Relaxed crystal structures

Co4GeC13O13 (P-1), relaxed in r2SCAN+rVV10:
{"group": "P-1", "cell": {"a": 7.844, "b": 8.56, "c": 15.395, "alpha": 80.63, "beta": 74.67, "gamma": 69.3}, "sites": [["Co", "2i", 0.0118, 0.1459, 0.3117], ["Co", "2i", 0.1856, 0.5393, 0.7086], ["Co", "2i", 0.2013, 0.7858, 0.9277], ["Co", "2i", 0.3504, 0.7578, 0.6366], ["Ge", "2i", 0.1887, 0.7466, 0.7828], ["C", "2i", 0.0135, 0.2574, 0.0329], ["C", "2i", 0.0158, 0.4842, 0.7936], ["C", "2i", 0.034, 0.9359, 0.308], ["C", "2i", 0.0611, 0.1532, 0.417], ["C", "2i", 0.1673, 0.4814, 0.606], ["C", "2i", 0.214, 0.1531, 0.2321], ["C", "2i", 0.2136, 0.9794, 0.8706], ["C", "2i", 0.2268, 0.8332, 0.0309], ["C", "2i", 0.35, 0.7225, 0.5259], ["C", "2i", 0.3783, 0.9541, 0.6257], ["C", "2i", 0.3838, 0.3804, 0.734], ["C", "2i", 0.3966, 0.6005, 0.9104], ["C", "2i", 0.4306, 0.3624, 0.3422], ["O", "2i", 0.0492, 0.799, 0.3049], ["O", "2i", 0.0929, 0.5544, 0.1496], ["O", "2i", 0.1048, 0.1473, 0.4831], ["O", "2i", 0.1493, 0.2886, 0.0073], ["O", "2i", 0.1615, 0.4361, 0.5415], ["O", "2i", 0.222, 0.105, 0.8343], ["O", "2i", 0.2441, 0.8707, 0.0948], ["O", "2i", 0.286, 0.4367, 0.3283], ["O", "2i", 0.3497, 0.1548, 0.1811], ["O", "2i", 0.3533, 0.7005, 0.4541], ["O", "2i", 0.4025, 0.0806, 0.6172], ["O", "2i", 0.4806, 0.521, 0.101], ["O", "2i", 0.4893, 0.7254, 0.2487]]}

GeSi11C12 (P31m), relaxed in r2SCAN+rVV10:
{"group": "P31m", "cell": {"a": 5.346, "c": 10.112}, "sites": [["Ge", "1a", 0, 0, 0], ["Si", "2b", "1/3", "2/3", -0.0008], ["C", "1a", 0, 0, 0.1937], ["C", "2b", "1/3", "2/3", 0.187], ["Si", "3c", 0.3344, 0, 0.2511], ["C", "3c", 0.334, 0, 0.4384], ["Si", "1a", 0, 0, 0.5], ["Si", "2b", "1/3", "2/3", 0.4997], ["C", "1a", 0, 0, 0.6878], ["C", "2b", "1/3", "2/3", 0.6858], ["Si", "3c", 0.6647, 0, 0.7485], ["C", "3c", 0.6554, 0, 0.9354]]}

GeSi13C14 (P3), relaxed in r2SCAN+rVV10:
{"group": "P3", "cell": {"a": 8.155, "c": 5.062}, "sites": [["Ge", "1a", 0, 0, 0.0027], ["Si", "3d", 0.2873, 0.8569, -0.0001], ["Si", "3d", 0.7119, 0.1426, 0], ["C", "1a", 0, 0, 0.392], ["C", "3d", 0.2863, 0.8574, 0.375], ["C", "3d", 0.7137, 0.1428, 0.375], ["Si", "3d", 0.1923, 0.2405, 0.5015], ["Si", "3d", 0.4759, 0.0956, 0.4998], ["Si", "1b", "1/3", "2/3", 0.4997], ["C", "3d", 0.1974, 0.2471, 0.8739], ["C", "3d", 0.4749, 0.0961, 0.8753], ["C", "1b", "1/3", "2/3", 0.8751]]}

GeSi14C15 (Cm), relaxed in r2SCAN+rVV10:
{"group": "Cm", "cell": {"a": 5.343, "b": 9.254, "c": 12.749, "beta": 98.03}, "sites": [["Si", "2a", 0.001, 0, 0.999], ["Si", "4b", 0.9979, 0.3323, 0.999], ["C", "2a", 0.0601, 0, 0.1486], ["C", "4b", 0.0432, 0.3277, 0.1486], ["Ge", "2a", 0.7328, 0, 0.2005], ["Si", "4b", 0.7325, 0.3333, 0.1998], ["C", "2a", 0.7845, 0, 0.3558], ["C", "4b", 0.7826, 0.3333, 0.3502], ["Si", "2a", 0.4651, 0, 0.4012], ["Si", "4b", 0.467, 0.3327, 0.4013], ["C", "2a", 0.5153, 0, 0.5506], ["C", "4b", 0.5166, 0.3329, 0.5508], ["Si", "2a", 0.1995, 0, 0.6006], ["Si", "4b", 0.1994, 0.3336, 0.6006], ["C", "2a", 0.2496, 0, 0.7505], ["C", "4b", 0.2493, 0.3336, 0.7505], ["Si", "2a", 0.5994, 0, 0.8004], ["Si", "4b", 0.5991, 0.3333, 0.7995], ["C", "2a", 0.6494, 0, 0.9506], ["C", "4b", 0.6488, 0.3333, 0.9485]]}

GeSi14C15 (Cm), relaxed in r2SCAN+rVV10:
{"group": "Cm", "cell": {"a": 16.028, "b": 3.085, "c": 12.75, "beta": 98.03}, "sites": [["Si", "2a", 0.0005, 0, 0.9993], ["Si", "2a", 0.3327, 0, 0.9988], ["Si", "2a", 0.6667, 0, 0], ["C", "2a", 0.0201, 0, 0.149], ["C", "2a", 0.3461, 0, 0.1474], ["C", "2a", 0.6835, 0, 0.1506], ["Ge", "2a", 0.9111, 0, 0.201], ["Si", "2a", 0.2435, 0, 0.2002], ["Si", "2a", 0.5789, 0, 0.2002], ["C", "2a", 0.9285, 0, 0.3564], ["C", "2a", 0.2612, 0, 0.3505], ["C", "2a", 0.5943, 0, 0.3505], ["Si", "2a", 0.8219, 0, 0.4016], ["Si", "2a", 0.1555, 0, 0.4003], ["Si", "2a", 0.4896, 0, 0.4029], ["C", "2a", 0.8387, 0, 0.5511], ["C", "2a", 0.1722, 0, 0.5503], ["C", "2a", 0.5061, 0, 0.5519], ["Si", "2a", 0.7333, 0, 0.6008], ["Si", "2a", 0.067, 0, 0.6012], ["Si", "2a", 0.4, 0, 0.6009], ["C", "2a", 0.75, 0, 0.7509], ["C", "2a", 0.0835, 0, 0.7509], ["C", "2a", 0.4168, 0, 0.7509], ["Si", "2a", 0.8667, 0, 0.8003], ["Si", "2a", 0.1998, 0, 0.8002], ["Si", "2a", 0.5335, 0, 0.8], ["C", "2a", 0.8835, 0, 0.9499], ["C", "2a", 0.2163, 0, 0.9495], ["C", "2a", 0.5501, 0, 0.9494]]}
